Relaxed surfaces of Nb2O3 (C2/c)

Miller indices refer to the conventional cell with roughly a = 9.3 Å, b = 5.2 Å, c = 5.2 Å, beta = 116.9°. A slab's termination, or an adsorbate's site, needn't be the most stable one. Unless it was free, the lattice is the bulk crystal's, which may come from another functional.

A (100) slab (12 Nb and 18 O atoms), relaxed in RPBE:
30
Lattice="5.2652 0 0 0 5.2938 0 0 0 26.2119" pbc="T T F"
O 3.23 0.669 7.407
O 0.598 4.625 7.407
Nb 5.084 1.024 8.214
Nb 2.452 4.27 8.214
O 1.318 2.362 8.841
O 3.951 2.932 8.841
Nb 2.832 1.13 9.585
Nb 0.2 4.164 9.585
O 4.772 0.719 10.41
O 2.139 4.575 10.41
O 2.645 1.943 11.599
O 0.012 3.351 11.599
Nb 4.583 1.54 12.408
Nb 1.95 3.754 12.408
O 0.817 0.273 13.106
O 3.449 5.021 13.106
Nb 2.316 1.54 13.804
Nb 4.948 3.754 13.804
O 4.253 1.943 14.613
O 1.621 3.351 14.613
O 2.126 0.719 15.802
O 4.759 4.575 15.802
Nb 4.066 1.13 16.627
Nb 1.433 4.164 16.627
O 0.315 2.362 17.371
O 2.948 2.932 17.371
Nb 1.814 1.024 17.998
Nb 4.446 4.27 17.998
O 3.668 0.669 18.805
O 1.035 4.625 18.805

A (100) slab with N added as an adsorbate (1 N, 24 Nb and 36 O atoms), relaxed in RPBE with the first 32 atoms held:
61
Lattice="5.2652 5.2938 0 -5.2652 5.2938 0 0 0 26.2119" pbc="T T F"
O 0.598 4.625 6.157
O -2.035 5.963 6.157
O 3.23 5.963 6.157
O 0.598 9.919 6.157
Nb -0.181 1.024 6.964
Nb -2.813 4.27 6.964
Nb 2.452 4.27 6.964
Nb -0.181 6.317 6.964
O 1.318 2.362 7.591
O -1.315 2.932 7.591
O 1.318 7.656 7.591
O -1.315 8.226 7.591
Nb 0.2 4.164 8.335
Nb -2.433 6.424 8.335
Nb 2.832 6.424 8.335
Nb 0.2 9.458 8.335
O -0.493 0.719 9.16
O -3.126 4.575 9.16
O 2.139 4.575 9.16
O -0.493 6.013 9.16
O 0.012 3.351 10.349
O -2.62 7.237 10.349
O 2.645 7.237 10.349
O 0.012 8.645 10.349
Nb -0.682 1.54 11.158
Nb -3.315 3.754 11.158
Nb 1.95 3.754 11.158
Nb -0.682 6.834 11.158
O -1.816 5.021 11.856
O 3.449 5.021 11.856
O -4.449 5.566 11.856
O 0.817 5.566 11.856
Nb -0.317 3.755 12.539
Nb -0.302 9.053 12.546
Nb -2.949 6.839 12.551
Nb 2.333 6.817 12.554
O -0.985 1.937 13.369
O 1.589 3.331 13.406
O -1.001 7.253 13.354
O 1.64 8.629 13.368
O -0.539 4.592 14.522
O -3.133 6.037 14.528
O -0.444 9.915 14.54
O 2.196 5.903 14.614
Nb -3.764 4.18 15.348
Nb -1.161 1.167 15.358
Nb 1.364 4.252 15.366
Nb -1.194 6.47 15.356
O 0.318 2.406 16.023
O -2.324 2.934 16.147
O 2.94 3.032 16.102
O 0.324 7.728 16.111
Nb -0.851 4.311 16.737
Nb -3.414 6.385 16.704
Nb -0.703 9.574 16.703
O 3.571 5.932 17.287
O 1.045 4.609 17.473
O -4.159 4.691 17.515
O -1.559 6.047 17.52
Nb 1.585 6.642 17.456
N 1.371 7.257 19.013

A (100) slab (24 Nb and 36 O atoms), relaxed in RPBE with the first 32 atoms held:
60
Lattice="5.2652 5.2938 0 -5.2652 5.2938 0 0 0 26.2119" pbc="T T F"
O 0.598 4.625 6.157
O -2.035 5.963 6.157
O 3.23 5.963 6.157
O 0.598 9.919 6.157
Nb -0.181 1.024 6.964
Nb -2.813 4.27 6.964
Nb 2.452 4.27 6.964
Nb -0.181 6.317 6.964
O 1.318 2.362 7.591
O -1.315 2.932 7.591
O 1.318 7.656 7.591
O -1.315 8.226 7.591
Nb 0.2 4.164 8.335
Nb -2.433 6.424 8.335
Nb 2.832 6.424 8.335
Nb 0.2 9.458 8.335
O -0.493 0.719 9.16
O -3.126 4.575 9.16
O 2.139 4.575 9.16
O -0.493 6.013 9.16
O 0.012 3.351 10.349
O -2.62 7.237 10.349
O 2.645 7.237 10.349
O 0.012 8.645 10.349
Nb -0.682 1.54 11.158
Nb -3.315 3.754 11.158
Nb 1.95 3.754 11.158
Nb -0.682 6.834 11.158
O -1.816 5.021 11.856
O 3.449 5.021 11.856
O -4.449 5.566 11.856
O 0.817 5.566 11.856
Nb -0.315 3.754 12.555
Nb -2.948 6.834 12.554
Nb 2.317 6.833 12.554
Nb -0.316 9.048 12.554
O -1.01 1.944 13.363
O 1.623 3.351 13.364
O -1.01 7.238 13.364
O 1.622 8.644 13.363
O -0.502 4.573 14.554
O -3.135 6.013 14.553
O 2.131 6.015 14.553
O -0.502 9.869 14.552
Nb -3.826 4.162 15.376
Nb 1.439 4.164 15.377
Nb -1.194 6.424 15.377
Nb 4.072 6.424 15.375
O 0.321 2.361 16.118
O -2.311 2.93 16.119
O 0.322 7.656 16.116
O -2.311 8.225 16.116
Nb -0.813 4.27 16.747
Nb -3.447 6.316 16.747
Nb 1.82 6.317 16.747
Nb -0.813 9.564 16.746
O -4.225 4.625 17.558
O 1.04 4.625 17.556
O -1.591 5.963 17.555
O 3.672 5.961 17.556
